Relaxed structures: amorphous SiO2/HfO2 with an oxide layer of 75% La and 25% Gd

Each slab has the added oxide between SiO2 below and HfO2 above. Learned potentials melted, quenched and relaxed it. DFT then relaxed only its middle, for up to 12 steps.

A slab (Gd2Hf24La6O108Si24), relaxed in r2SCAN:
164
Lattice="10.5 0 0 0 10.5 0 0 0 29" pbc="T T F"
O 8.34 2.939 5.003
O 9.342 5.638 5.243
O 2.795 9.296 5.434
O 4.373 0.968 5.591
O 0.444 3.66 5.602
O 0.24 7.899 5.567
Si 9.357 4.074 5.689
O 2.63 5.498 5.708
O 7.881 7.636 5.964
O 5.598 9.187 6.014
O 5.832 3.13 6.132
Si 9.432 7.019 6.111
Si 4.148 9.952 6.139
O 2.979 3.093 6.208
Si 1.805 4.212 6.333
O 5.072 6.774 6.301
Si 1.552 8.604 6.306
Si 4.413 2.364 6.44
Si 7.42 2.819 6.412
Si 6.339 7.835 6.578
Si 3.541 6.37 6.756
O 8.438 3.956 7.088
O 2.469 7.542 7.171
O 0.802 9.751 7.17
O 7.462 1.465 7.345
O 9.897 6.681 7.651
O 3.784 10.035 7.732
O 1.189 4.68 7.79
O 4.423 2.023 8.028
O 3.766 5.393 8.031
O 6.7 7.83 8.155
Si 0.62 0.262 8.409
O 9.77 1.144 8.396
O 1.883 1.278 8.41
Si 3.447 0.871 8.593
Si 0.252 5.694 8.651
Si 8.202 1.289 8.8
O 1.259 6.604 9.482
O 7.865 10.39 9.538
Si 4.188 5.444 9.594
Si 6.262 7.632 9.673
O 0.644 9.847 9.742
O 4.89 6.856 9.77
O 8.005 2.504 9.85
O 9.693 5.263 9.864
O 5.081 4.22 10.127
O 3.841 0.652 10.157
O 7.48 6.792 10.284
O 5.881 9.023 10.381
O 3.028 5.487 10.721
Si 8.959 6.483 10.816
O 9.847 7.835 10.815
Si 6.956 10.099 10.861
Si 1.837 6.539 10.991
Si 0.509 8.984 11.108
O 6.421 1.045 11.329
O 1.823 1.614 11.313
Si 7.516 2.255 11.439
La 0.186 2.953 11.426
O 1.907 8.101 11.385
Si 3.351 1.221 11.633
Si 5.147 3.886 11.741
O 4.146 2.638 12.044
O 6.705 3.509 11.997
O 7.693 9.459 12.141
O 1.027 5.733 12.165
O 8.849 1.988 12.257
O 8.768 5.963 12.314
O 0.187 9.85 12.383
O 4.801 4.997 12.821
O 3.587 0.385 12.992
O 1.4 3.429 13.328
Si 1.25 4.99 13.641
O 5.761 8.448 13.748
Si 7.08 9.393 13.659
Hf 9.067 6.727 14.101
O 6.596 0.292 14.294
O 10.415 5.288 14.516
O 2.539 5.442 14.506
O 8.363 8.801 14.484
Gd 10.448 10.048 14.504
La 5.06 6.322 14.604
La 3.465 2.908 14.725
O 0.144 7.866 14.741
Gd 4.393 9.964 14.876
O 7.483 6.33 15.132
O 1.915 1.389 15.385
O 9.538 1.409 15.434
O 3.339 8.045 15.786
O 4.954 4.413 15.945
O 4.784 1.266 16.143
La 7.343 1.558 16.183
La 1.335 6.671 16.24
Hf 0.527 1.794 16.659
O 5.605 9.013 16.732
O 0.572 10.095 16.856
O 0.764 3.76 16.962
La 7.736 7.91 16.971
O 9.631 6.304 17.351
O 8.114 10.218 17.386
O 3.269 6.004 17.722
Hf 4.105 8.167 17.653
O 8.657 3.068 17.784
O 3.44 3.008 17.886
Hf 4.874 4.552 17.918
O 5.715 6.605 17.893
O 6.026 2.862 18.008
O 3.363 10.018 18.132
Hf 4.593 1.18 18.219
Hf 9.912 4.594 18.208
O 1.777 7.901 18.513
O 1.106 1.486 18.724
Hf 1.128 9.848 18.658
O 6.284 0.729 19.17
O 1.102 4.782 19.419
O 7.316 8.191 19.422
O 9.899 9.284 19.398
Hf 8.019 10.157 19.361
Hf 2.276 2.958 19.497
Hf 7.512 3.01 19.473
Hf 2.415 6.296 19.53
O 6.312 4.788 19.574
O 4.196 7.672 19.834
Hf 6.11 6.727 19.903
O 8.778 1.406 20.018
O 3.635 1.538 19.998
O 8.903 4.512 19.965
O 3.678 4.707 19.973
O 2.426 3.002 21.609
O 7.677 3.001 21.599
O 2.427 6.5 21.61
O 7.678 6.501 21.599
O 2.426 10.003 21.61
O 7.677 10.002 21.6
O 4.952 2.997 21.805
O 10.204 2.998 21.8
O 4.952 6.496 21.803
O 10.205 6.498 21.798
O 4.952 9.997 21.805
O 10.203 9.997 21.801
Hf 3.838 1.248 22.096
Hf 9.091 1.247 22.084
Hf 3.838 4.747 22.096
Hf 9.091 4.748 22.084
Hf 3.84 8.247 22.095
Hf 9.091 8.247 22.084
Hf 1.173 2.997 23.192
Hf 6.428 2.996 23.186
Hf 1.173 6.496 23.192
Hf 6.427 6.496 23.185
Hf 1.174 9.996 23.192
Hf 6.428 9.996 23.186
O 0.027 1.247 23.612
O 5.281 1.246 23.617
O 7.721 1.249 23.556
O 2.468 1.25 23.569
O 0.026 4.748 23.614
O 2.468 4.747 23.568
O 5.28 4.747 23.617
O 7.72 4.749 23.555
O 0.026 8.246 23.614
O 2.468 8.249 23.566
O 5.28 8.246 23.617
O 7.72 8.248 23.554

A slab (Gd2Hf24La6O108Si24), relaxed in r2SCAN:
164
Lattice="10.5 0 0 0 10.5 0 0 0 29" pbc="T T F"
O 9.453 3.037 5.042
O 6.88 1.986 5.053
O 0.9 5.006 5.146
O 8.8 5.603 5.267
O 7.811 8.13 5.288
O 8.746 0.333 5.426
O 3.539 5.602 5.444
O 6.226 5.941 5.546
Si 8.409 1.913 5.629
O 4.389 0.881 5.705
Si 9.922 4.499 5.662
O 1.839 7.519 5.657
O 4.967 3.49 5.752
Si 2.026 5.938 5.91
Si 7.684 6.596 5.889
Si 5.539 1.998 5.976
O 10.185 8.838 5.975
Si 8.664 9.329 6.036
O 2.057 10.131 5.957
Si 4.941 5.082 6.062
Si 1.22 8.806 6.399
Si 3.386 0.126 6.747
O 8.416 2.32 7.2
O 10.035 4.465 7.291
O 3.985 9.291 7.432
O 5.978 1.661 7.521
O 1.813 5.718 7.511
O 7.998 6.759 7.504
O 8.048 9.364 7.556
O 4.933 5.23 7.666
O 3.024 1.074 7.99
O 1.264 8.725 8.021
O 1.68 3.224 8.088
Si 0.859 4.606 8.205
O 5.887 7.891 8.215
Si 7.259 2.281 8.315
Si 7.469 8.053 8.356
Si 4.512 8.521 8.734
Si 2.773 2.359 8.907
O 6.709 3.672 8.931
Si 5.232 4.43 9.015
O 4.148 3.203 9.205
O 3.463 7.445 9.304
Si 0.524 9.157 9.366
O 10.339 0.163 9.517
O 7.811 1.388 9.56
O 0.254 4.784 9.69
O 10.052 8.003 9.798
O 7.601 7.92 9.977
O 4.862 9.56 9.951
O 2.262 1.844 10.349
Si 9.211 1.037 10.391
O 5.334 5.189 10.425
O 1.696 9.007 10.59
Si 2.721 7.719 10.713
O 9.778 2.533 10.761
Si 9.863 4.162 10.917
O 2.07 6.325 11.148
O 8.449 4.851 11.235
La 6.889 6.658 11.65
Si 4.691 9.52 11.579
O 8.84 0.145 11.677
La 5.76 3.078 11.787
O 3.826 8.136 11.84
O 3.832 0.332 11.938
Si 2.78 1.576 11.868
Gd 9.819 8.575 11.876
O 0.443 4.457 12.19
O 3.608 2.815 12.448
O 6.025 9.398 12.438
Si 1.393 5.805 12.511
O 1.437 1.177 12.735
O 0.414 6.952 13.091
O 8.285 7.798 13.2
O 6.996 2.001 13.373
O 5.969 4.571 13.563
O 2.401 5.243 13.629
O 10.269 9.781 13.871
La 7.608 10.242 13.883
Si 0.946 0.351 14.066
Gd 0.697 3.682 14.395
O 9.023 4.167 14.547
Hf 7.279 3.43 14.781
O 2.315 10.204 14.769
O 0.515 1.549 15.081
La 4.196 5.532 15.149
La 9.644 7.059 15.14
O 3.801 7.854 15.168
Si 2.654 8.844 15.663
O 0.577 5.334 15.763
O 7.466 8.553 15.909
O 1.187 8.17 15.956
O 7.209 1.781 16.108
O 6.483 4.749 16.149
O 2.664 3.812 16.314
La 1.712 1.312 17.091
O 2.869 9.523 17.212
Hf 1.463 4.911 17.479
Hf 6.547 8.4 17.593
O 5.375 10.152 17.615
O 0.361 3.172 17.698
O 5.212 6.628 17.65
O 2.543 6.64 17.759
O 10.443 6.682 17.767
O 0.226 10.06 17.801
Hf 6.702 1.217 17.918
O 5.726 3.071 18.057
Hf 6.562 5.058 18.07
Hf 1.278 8.271 18.062
O 7.653 6.888 18.403
O 7.756 9.775 18.463
O 3.143 1.373 18.93
O 8.399 1.633 18.901
O 8.329 4.544 18.909
O 3.016 4.582 19.059
Hf 3.931 6.61 19.245
Hf 4.106 10.008 19.229
Hf 9.718 3.091 19.296
Hf 9.341 6.396 19.329
Hf 9.477 10.302 19.29
Hf 4.221 3.03 19.353
O 2.77 8.423 19.533
O 10.356 8.333 19.732
O 5.35 8.353 19.676
O 5.509 1.197 19.801
O 0.24 1.363 19.83
O 0.227 4.894 19.776
O 5.422 4.973 19.791
O 4.248 3.096 21.411
O 9.497 3.092 21.402
O 4.248 6.597 21.409
O 9.496 6.595 21.402
O 4.249 10.099 21.41
O 9.498 10.097 21.406
O 1.528 3.098 21.598
O 6.777 3.099 21.604
O 1.527 6.596 21.602
O 6.777 6.6 21.61
O 1.529 10.095 21.601
O 6.779 10.101 21.605
Hf 0.413 1.346 21.883
Hf 5.663 1.349 21.893
Hf 0.415 4.845 21.884
Hf 5.665 4.849 21.894
Hf 0.415 8.346 21.886
Hf 5.666 8.35 21.892
Hf 2.999 3.096 22.993
Hf 8.253 3.096 22.991
Hf 3.002 6.595 22.994
Hf 8.255 6.597 22.994
Hf 3.001 10.096 22.993
Hf 8.252 10.098 22.993
O 1.856 1.349 23.409
O 4.299 1.346 23.37
O 7.108 1.35 23.418
O 9.551 1.347 23.363
O 1.856 4.846 23.415
O 4.299 4.848 23.369
O 7.11 4.847 23.42
O 9.551 4.844 23.359
O 1.857 8.347 23.416
O 4.299 8.346 23.366
O 9.551 8.342 23.362
O 7.109 8.353 23.42

A slab (Gd2Hf24La6O108Si24), relaxed in r2SCAN:
164
Lattice="10.5 0 0 0 10.5 0 0 0 30" pbc="T T F"
O 8.882 0.385 5.237
O 0.942 1.291 5.331
O 6.196 0.616 5.55
O 3.593 0.827 5.465
O 0.524 9.231 5.46
O 0.556 6.672 5.692
Si 10.387 0.167 5.817
O 7.774 2.646 6.03
O 2.601 3.229 5.973
Si 7.65 1.052 6.083
Si 2.325 1.642 6.074
O 9.667 4.363 6.189
O 2.803 8.039 6.197
Si 1.197 8.036 6.313
Si 4.857 0.524 6.448
O 5.389 7.23 6.38
O 7.023 5.058 6.453
Si 8.195 3.984 6.81
O 4.294 5.002 6.784
Si 0.125 5.529 6.758
Si 5.708 5.776 7.041
Si 4.173 8.086 7.057
O 4.696 9.592 7.149
Si 2.924 4.26 7.188
O 10.269 0.291 7.428
O 1.544 5.079 7.418
O 7.701 0.554 7.635
O 2.305 1.253 7.677
O 4.858 1.587 7.706
O 9.619 6.216 7.852
O 0.794 8.129 7.91
O 8.791 8.791 8.332
Si 8.999 10.402 8.338
O 8.339 3.732 8.406
Si 3.509 1.893 8.584
O 3.242 3.494 8.593
O 5.988 5.991 8.629
O 3.883 7.493 8.551
Si 9.894 7.629 8.588
Si 5.069 6.944 9.57
La 10.108 3.534 9.744
O 9.168 0.434 9.848
O 3.487 1.407 10.098
O 9.766 7.202 10.142
O 5.938 8.139 10.262
O 0.885 1.912 10.664
O 4.326 6.05 10.668
Si 2.227 1.167 11.14
O 8.189 5.095 11.129
O 8.381 2.415 11.217
O 2.152 10.018 11.19
O 6.982 10.458 11.212
Si 8.424 0.738 11.282
Si 9.439 6.168 11.385
O 0.177 5.101 11.491
Si 6.144 9.097 11.58
O 6.115 3.538 12.022
Si 7.671 3.754 12.008
O 4.638 9.516 12.058
Si 3.78 6.221 12.18
O 2.809 7.569 12.172
Si 3.062 9.184 12.239
O 9.217 0.335 12.63
O 2.567 1.765 12.6
O 2.795 5.033 12.608
O 9.425 7.057 12.716
O 6.9 8.347 12.801
O 5.035 6.242 13.195
La 4.254 3.295 13.284
O 8.431 3.765 13.434
La 0.254 2.409 13.643
Gd 0.913 6.116 13.639
O 2.506 9.569 13.677
Gd 8.943 8.978 14.013
Hf 6.092 7.364 14.538
O 0.432 4.377 14.78
O 10.344 7.556 15.102
O 1.194 0.636 15.245
O 5.755 2.834 15.21
O 4.447 8.071 15.207
Si 2.466 10.142 15.172
O 3.024 3.059 15.302
O 2.498 6.223 15.284
O 7.128 8.873 15.323
O 3.849 0.297 15.63
O 9.479 2.151 15.567
La 7.834 3.752 15.7
O 6.769 6.114 15.97
Si 3.178 7.475 15.985
O 2.12 8.75 16.035
O 9.389 9.804 16.152
Hf 4.361 2.048 16.375
La 1.775 4.414 16.757
Hf 10.421 0.967 16.88
Hf 0.041 8.206 16.938
La 7.209 9.938 17.41
O 3.7 7.06 17.47
O 5.901 1.597 17.785
O 1.138 2.224 17.888
O 8.453 4.871 17.91
O 1.126 6.817 17.91
O 0.783 9.857 17.934
O 3.727 3.122 17.962
O 8.729 7.844 18.032
O 8.769 1.116 18.074
Hf 6.957 6.266 18.052
O 3.593 9.665 18.351
O 5.809 8.042 18.493
O 5.832 4.772 18.566
Si 4.178 8.193 18.566
O 0.678 4.538 19.02
Hf 5.367 2.976 19.122
Hf 1.926 9.91 19.638
Hf 1.507 2.735 19.828
Hf 9.105 4.611 19.8
Hf 1.511 6.286 19.828
O 3.293 7.8 19.93
O 3.033 1.193 20.037
Hf 9.013 1.195 20.025
Hf 9.116 7.999 20.043
O 7.333 2.723 20.145
O 2.832 4.584 20.146
O 7.581 6.394 20.082
O 7.984 9.805 20.085
O 0.489 0.761 20.181
O 0.603 8.385 20.159
O 10.002 2.93 20.333
O 10.091 6.215 20.394
O 4.924 2.847 21.182
O 4.992 9.801 21.322
O 4.942 6.309 21.42
O 8.346 4.563 21.823
Hf 3.883 1.023 21.902
O 8.287 1.06 21.925
Hf 3.854 4.627 21.902
O 2.429 6.383 21.931
O 8.304 8.053 21.905
O 2.532 9.783 21.889
O 2.442 2.786 21.951
Hf 3.994 8.056 21.977
Hf 6.857 2.812 22.214
Hf 6.856 6.316 22.214
Hf 6.857 9.813 22.217
O 5.967 1.063 22.839
O 5.968 4.564 22.832
O 5.966 8.063 22.841
O 10.442 2.804 22.87
O 10.441 6.309 22.873
O 10.441 9.807 22.882
Hf 9.379 1.061 23.587
Hf 9.381 4.562 23.574
Hf 9.379 8.062 23.582
O 3.019 1.06 23.76
Hf 1.693 2.809 23.807
O 3.021 4.563 23.759
Hf 1.694 6.31 23.809
O 3.023 8.062 23.77
Hf 1.694 9.807 23.812
O 8.165 2.811 23.933
O 8.163 6.306 23.929
O 8.162 9.807 23.94
O 0.654 4.557 24.646
O 0.653 1.062 24.656
O 0.652 8.056 24.654

A slab (Gd2Hf24La6O108Si24), relaxed in r2SCAN:
164
Lattice="10.5 0 0 0 10.5 0 0 0 29" pbc="T T F"
O 8.595 2.858 5.059
O 0.786 3.398 5.235
O 10.207 0.818 5.323
O 5.875 2.416 5.38
O 2.65 5.409 5.397
O 3.262 2.797 5.534
O 3.583 8.041 5.607
O 1.741 9.798 5.599
Si 10.053 2.413 5.661
O 4.184 0.282 5.819
Si 2.167 3.931 5.939
Si 7.246 3.088 5.96
O 9.866 8.601 6.017
Si 4.482 1.883 6.064
Si 0.245 10.005 6.133
O 7.181 4.684 6.243
O 5.073 6.066 6.171
Si 3.532 6.531 6.211
O 7.477 7.368 6.209
Si 3.209 9.513 6.195
Si 6.567 6.095 6.746
Si 8.673 8.107 7.041
O 10.048 2.59 7.271
O 7.49 2.323 7.369
O 2.063 4.099 7.573
O 4.572 2.184 7.654
O 2.935 6.519 7.732
O 0.291 10.341 7.724
O 3.147 9.309 7.797
O 8.343 9.506 7.836
Si 8.811 2.454 8.291
O 8.938 7.068 8.31
O 6.499 6.269 8.367
Si 2.335 5.307 8.644
Si 9.527 10.202 8.733
Si 4.886 1.46 9.113
O 8.919 3.876 9.06
O 9.007 1.169 9.234
O 6.057 0.279 9.31
O 0.795 5.465 9.337
Si 7.714 6.842 9.347
Si 3.27 9.455 9.403
O 3.575 0.583 9.684
O 3.58 5.041 9.653
O 4.628 8.639 9.804
O 5.219 2.761 10.011
Si 9.863 4.862 9.988
O 7.166 8.216 10.028
O 9.786 9.401 10.082
Si 6.009 9.361 10.185
O 8.607 5.983 10.434
O 2.152 8.981 10.433
Si 4.093 3.827 10.628
O 2.812 2.949 10.854
O 10.112 4.105 11.348
Si 9.862 9.822 11.653
O 5.99 9.714 11.782
O 0.314 0.612 11.856
O 4.84 4.419 11.936
Gd 2.381 1.288 12.046
O 8.427 10.483 12.165
Gd 1.827 7.895 12.33
O 1.729 5.733 12.396
O 10.241 8.442 12.4
La 9.379 2.481 12.772
Si 7.13 9.828 12.938
O 1.562 2.919 13.219
O 7.193 3.661 13.2
Si 5.865 4.634 13.182
O 6.345 6.182 13.211
La 8.671 6.406 13.286
O 2.59 9.884 13.332
Si 1.35 4.538 13.424
O 7.611 8.56 13.763
O 10.221 4.514 13.87
O 6.593 0.397 14.067
O 5.12 4.455 14.634
O 4.381 1.695 14.727
O 2.001 4.982 14.872
Si 2.881 9.652 14.898
O 9.182 1.754 14.996
O 10.194 6.793 15.04
O 4.531 9.558 15.071
Si 5.325 0.498 15.153
O 2.422 8.101 15.164
La 4.77 6.79 15.43
O 10.309 9.63 15.522
La 7.101 3.001 15.663
O 8.331 4.988 15.736
Hf 0.041 4.857 15.942
O 2.23 0.173 16.003
La 3.304 3.366 16.139
La 7.983 9.443 16.137
O 0.794 3.028 16.167
Hf 0.14 1.063 16.252
Hf 0.651 7.945 16.322
O 6.774 7.38 16.356
O 6.131 0.644 16.565
O 5.415 3.208 17.17
O 4.088 5.625 17.153
O 1.173 6.103 17.241
Hf 7.994 6.128 17.367
O 9.329 7.751 17.396
O 9.179 0.566 17.499
O 9.642 4.842 17.893
O 4.201 9.005 17.918
O 0.965 9.011 18.078
O 0.932 1.497 18.219
O 3.548 1.625 18.183
Hf 2.619 10.189 18.197
O 6.624 5.381 18.439
Hf 5.685 1.93 18.672
O 7.627 2.282 18.672
O 7.576 8.803 18.807
O 2.553 4.249 19.018
Hf 4.708 5.216 18.979
Hf 0.732 5.264 19.057
Hf 9.448 1.779 19.194
Hf 9.615 8.73 19.223
Hf 5.65 8.81 19.246
Hf 2.247 2.202 19.678
O 5.442 0.183 19.799
O 0.22 3.355 19.837
O 5.094 3.42 19.841
O 5.049 7.014 19.831
O 10.484 7.003 19.817
O 10.001 0.039 19.923
O 2.345 0.216 19.99
O 3.803 1.809 21.462
O 9.053 1.815 21.456
O 3.799 5.313 21.459
O 9.047 5.315 21.457
O 3.801 8.813 21.462
O 9.05 8.806 21.459
O 6.33 1.809 21.648
O 6.326 5.309 21.65
O 1.078 1.808 21.658
O 1.076 5.309 21.662
O 1.078 8.803 21.66
O 6.328 8.81 21.65
Hf 5.212 0.06 21.944
Hf 10.465 0.056 21.943
Hf 5.212 3.558 21.94
Hf 10.464 3.558 21.943
Hf 5.212 7.059 21.939
Hf 10.462 7.056 21.949
Hf 2.549 1.806 23.047
Hf 7.799 1.809 23.039
Hf 2.55 5.307 23.048
Hf 7.796 5.308 23.041
Hf 2.55 8.805 23.049
Hf 7.797 8.808 23.041
O 3.843 0.061 23.419
O 9.091 0.062 23.41
O 3.843 3.558 23.413
O 9.091 3.561 23.412
O 3.846 7.059 23.416
O 9.091 7.058 23.421
O 1.401 0.055 23.472
O 6.651 0.059 23.467
O 1.401 3.557 23.474
O 6.649 3.559 23.467
O 1.403 7.056 23.48
O 6.65 7.059 23.465

A slab (Gd2Hf24La6O108Si24), relaxed in r2SCAN:
164
Lattice="10.5 0 0 0 10.5 0 0 0 29" pbc="T T F"
O 8.186 3.61 5.047
O 2.804 2.815 5.066
O 5.684 2.677 5.213
O 4.209 0.537 5.277
O 9.304 6.249 5.303
O 7.726 0.898 5.431
O 0.268 4.088 5.387
O 0.856 7.983 5.488
Si 4.201 2.12 5.639
Si 7.235 2.443 5.722
Si 9.264 4.665 5.72
O 8.827 8.846 5.73
O 6.186 9.282 5.709
O 3.549 8.567 5.796
Si 1.425 3.113 5.957
Si 9.853 7.605 6.04
Si 4.667 9.713 6.097
Si 7.643 9.903 6.122
O 0.707 1.694 6.351
Si 2.077 8.446 6.472
O 1.689 9.894 7.077
O 4.124 2.274 7.245
O 7.365 2.613 7.344
O 1.978 3.761 7.343
O 8.797 4.752 7.275
Si 0.971 0.713 7.634
O 2.145 7.383 7.705
O 10.065 7.369 7.666
O 4.688 10.034 7.686
O 7.71 10.076 7.733
Si 2.926 2.761 8.211
Si 7.881 3.848 8.262
O 10.11 0.345 8.397
O 6.53 4.857 8.452
O 1.993 1.491 8.641
Si 0.854 7.152 8.669
Si 8.755 10.119 8.965
O 5.859 8.291 9.317
Si 4.793 9.579 9.252
O 3.644 3.55 9.376
O 8.596 8.54 9.482
O 1.091 5.818 9.554
O 3.334 8.982 9.661
O 0.811 8.367 9.819
O 8.107 3.867 9.896
Si 6.791 4.962 10.047
Si 7.188 8.021 10.157
O 5.206 0.141 10.347
O 8.337 0.423 10.316
O 7.369 6.429 10.532
Si 2.157 8.751 10.721
Si 4.064 3.784 10.911
O 5.532 4.545 10.951
Si 1.707 5.809 11.085
O 2.875 4.775 11.427
O 2.439 7.257 11.416
O 7.266 8.814 11.599
O 4.001 2.492 11.787
Si 8.012 10.304 11.809
O 2.065 9.88 11.86
O 0.478 5.525 12.079
La 9.52 7.4 12.456
La 4.52 0.485 12.559
O 9.396 9.861 12.562
O 7.114 0.778 12.718
O 0.81 8.194 13.498
Hf 0.738 10.276 13.717
La 0.819 3.726 13.777
O 10.258 1.578 13.926
O 8.829 4.111 13.882
O 4.885 8.919 13.902
La 2.907 7.347 14.072
O 8.277 6.754 14.194
O 2.468 0.66 14.298
Gd 8.097 1.978 14.338
O 6.327 4.846 14.302
O 2.49 5.16 14.4
O 4.318 2.753 14.498
Si 7.911 5.243 14.609
Si 5.312 3.83 15.142
Si 4.993 9.307 15.483
O 5.119 0.459 15.632
O 0.347 9.64 15.578
O 0.316 4.824 15.834
Hf 3.35 1.53 15.919
O 6.463 2.943 15.942
O 7.973 0.708 16.048
O 3.51 8.824 15.989
O 4.453 4.827 16.123
O 8.21 5.103 16.241
O 1.961 2.919 16.29
O 6.247 8.727 16.317
O 1.949 6.967 16.36
Hf 2.366 5.008 16.462
Gd 8.59 9.075 16.46
Si 9.705 5.003 16.985
Hf 1.698 8.838 17.059
O 2.448 0.248 17.33
Hf 6.382 1.259 17.378
O 4.447 2.438 17.68
La 0.487 1.538 17.837
O 9.653 3.593 17.841
La 6.175 4.907 17.884
O 10.021 6.28 17.886
O 7.764 7.394 17.891
O 10.225 9.754 18.018
O 4.962 6.882 18.221
O 5.036 10.27 18.232
O 7.544 10.216 18.273
O 2.701 5.008 18.502
O 7.151 2.604 18.626
Hf 6.176 8.537 18.584
O 2.463 8.454 18.901
O 2.236 1.631 19.475
Hf 3.662 3.034 19.529
Hf 3.549 6.667 19.54
Hf 3.528 10.334 19.502
O 7.587 5.114 19.596
Hf 8.881 6.726 19.577
Hf 8.701 3.422 19.697
Hf 8.947 9.916 19.693
O 9.659 1.442 19.912
O 4.666 4.869 20.063
O 7.523 8.433 20.091
O 4.685 8.512 20.127
O 4.715 1.454 20.16
O 10.002 4.934 20.181
O 10.09 8.33 20.155
O 3.554 3.181 21.732
O 8.805 3.189 21.735
O 3.559 6.687 21.731
O 8.807 6.686 21.737
O 3.557 10.192 21.736
O 8.809 10.186 21.736
O 0.832 3.187 21.932
O 6.083 3.184 21.929
O 0.835 6.685 21.926
O 6.085 6.687 21.933
O 0.835 10.186 21.934
O 6.087 10.187 21.927
Hf 4.968 1.435 22.22
Hf 10.22 1.435 22.22
Hf 4.972 4.935 22.215
Hf 10.219 4.936 22.22
Hf 4.973 8.437 22.217
Hf 10.221 8.435 22.22
Hf 2.306 3.184 23.319
Hf 7.553 3.185 23.32
Hf 2.307 6.684 23.315
Hf 7.557 6.685 23.323
Hf 2.307 10.185 23.321
Hf 7.556 10.186 23.32
O 1.158 1.436 23.747
O 3.599 1.437 23.695
O 6.407 1.435 23.746
O 8.848 1.438 23.691
O 1.16 4.938 23.745
O 3.601 4.935 23.686
O 6.409 4.935 23.744
O 8.85 4.937 23.695
O 1.16 8.433 23.746
O 3.601 8.437 23.687
O 6.41 8.439 23.748
O 8.851 8.435 23.693

A slab (Gd2Hf24La6O108Si24), relaxed in r2SCAN:
164
Lattice="10.5 0 0 0 10.5 0 0 0 30" pbc="T T F"
O 7.322 1.73 5.487
O 6.641 9.567 5.567
O 9.236 10.458 5.596
O 0.609 8.67 5.712
O 7.77 4.581 5.805
O 7.495 7.1 5.753
Si 7.697 0.242 6.039
O 1.306 0.767 5.955
O 10.034 6.24 6.018
O 2.22 6.694 6.212
O 4.83 7.526 6.155
Si 6.352 8.117 6.299
Si 0.179 10.134 6.25
O 3.028 2.708 6.426
Si 7.357 3.101 6.394
Si 8.454 5.959 6.395
O 4.219 4.967 6.515
Si 0.727 7.261 6.513
Si 3.73 6.478 6.779
O 5.844 3.1 7.011
Si 1.938 1.7 7.128
Si 4.263 3.494 7.182
O 8.655 2.882 7.322
O 7.672 0.173 7.673
O 0.671 2.4 7.928
O 6.643 8.289 7.882
O 0.143 10.117 7.88
O 8.443 6.073 8.028
O 0.541 7.594 8.113
O 2.887 0.908 8.214
O 3.634 6.554 8.377
Si 9.725 2.888 8.51
Si 7.491 9.409 8.682
O 3.903 3.24 8.774
Si 0.024 8.908 8.961
O 10.012 4.357 9.144
O 8.923 8.866 9.191
Si 3.59 1.787 9.41
Si 8.999 5.583 9.459
O 8.945 2.06 9.646
O 4.847 0.962 9.941
Si 3.39 6.302 10.035
O 6.689 9.676 10.037
O 1.795 6.451 10.217
O 7.708 5.146 10.317
O 9.758 6.649 10.414
O 0.789 8.829 10.387
O 2.69 2.194 10.7
O 3.552 4.793 10.736
Si 5.935 0.274 10.93
Si 0.642 7.218 11.004
O 4.166 7.336 11.013
Si 8.525 1.991 11.197
O 7.039 1.366 11.394
Si 2.962 3.562 11.595
O 9.72 1.043 11.714
Si 7.634 4.791 11.924
O 8.492 3.395 12.022
O 5.203 10.059 12.171
O 1.536 3.844 12.335
O 6.079 4.812 12.317
La 2.676 9.373 12.304
O 0.826 7.396 12.568
O 3.988 3.11 12.785
O 8.2 6.038 12.82
La 5.758 6.9 12.877
Si 10.134 0.672 13.222
O 0.908 10.214 13.351
Si 0.969 3.496 13.824
O 8.828 0.037 13.899
O 0.16 2.088 13.914
O 3.284 0.842 14.037
O 3.867 8.265 13.953
Si 3.694 2.416 14.226
O 0.203 4.689 14.492
La 9.746 6.719 14.456
La 5.491 10.417 14.57
O 2.334 3.2 14.791
O 7.115 8.592 14.982
O 4.87 2.401 15.316
O 5.197 6.545 15.376
Si 3.959 7.609 15.457
Hf 8.572 10.023 15.819
O 10.38 8.832 15.851
La 1.393 0.73 16.014
O 2.566 6.975 15.955
O 6.934 0.682 16.07
O 7.964 6.258 16.285
O 4.648 8.803 16.374
O 9.651 1.004 16.461
Hf 6.599 7.622 16.712
O 0.14 6.095 16.836
La 2.099 4.529 17.186
Hf 1.101 7.886 17.161
Gd 6.114 2.324 17.3
O 2.337 9.57 17.308
O 1.32 2.488 17.41
O 8.004 8.925 17.517
O 7.913 3.67 17.641
Hf 8.854 5.442 17.889
O 4.571 3.622 18.23
Gd 9.569 2.2 18.313
O 5.402 7.683 18.481
O 5.008 0.278 18.596
Hf 3.849 9.092 18.646
O 10.339 4.275 18.732
O 2.394 7.371 18.752
O 10.315 7.923 18.76
O 0.109 0.289 18.89
O 7.811 0.861 19.158
O 7.715 6.413 19.171
Hf 9.025 9.502 19.232
O 2.532 4.788 19.547
Hf 4.21 3.805 20.097
O 2.437 9.5 20.133
Hf 6.184 0.316 20.251
Hf 6.294 7.301 20.259
Hf 1.128 7.668 20.305
Hf 1.38 0.679 20.401
O 2.483 2.368 20.356
Hf 0.947 3.983 20.383
O 7.5 9.056 20.384
O 5.258 2.131 20.739
O 10.393 2.223 20.74
O 5.094 5.648 20.737
O 5.033 9.091 20.69
O 0.235 5.856 20.832
O 10.388 9.238 20.873
O 1.141 0.46 22.438
O 6.391 0.46 22.428
O 1.14 3.958 22.435
O 6.388 3.963 22.428
O 1.142 7.464 22.434
O 6.39 7.46 22.426
O 3.863 0.464 22.62
O 9.116 0.461 22.628
O 3.859 3.961 22.62
O 9.114 3.962 22.628
O 3.864 7.462 22.628
O 9.112 7.464 22.622
Hf 4.979 2.213 22.907
Hf 10.231 2.212 22.919
Hf 4.977 5.711 22.909
Hf 10.227 5.714 22.913
Hf 4.979 9.213 22.907
Hf 10.231 9.211 22.918
Hf 2.398 0.461 24.019
Hf 7.643 0.46 24.014
Hf 2.393 3.96 24.017
Hf 7.64 3.961 24.014
Hf 2.393 7.461 24.018
Hf 7.64 7.461 24.013
O 1.099 2.212 24.395
O 3.543 2.211 24.436
O 6.347 2.214 24.381
O 8.788 2.211 24.44
O 1.095 5.715 24.386
O 3.537 5.707 24.438
O 6.343 5.712 24.385
O 8.785 5.714 24.437
O 1.101 9.21 24.393
O 3.543 9.214 24.437
O 6.347 9.212 24.382
O 8.789 9.209 24.441
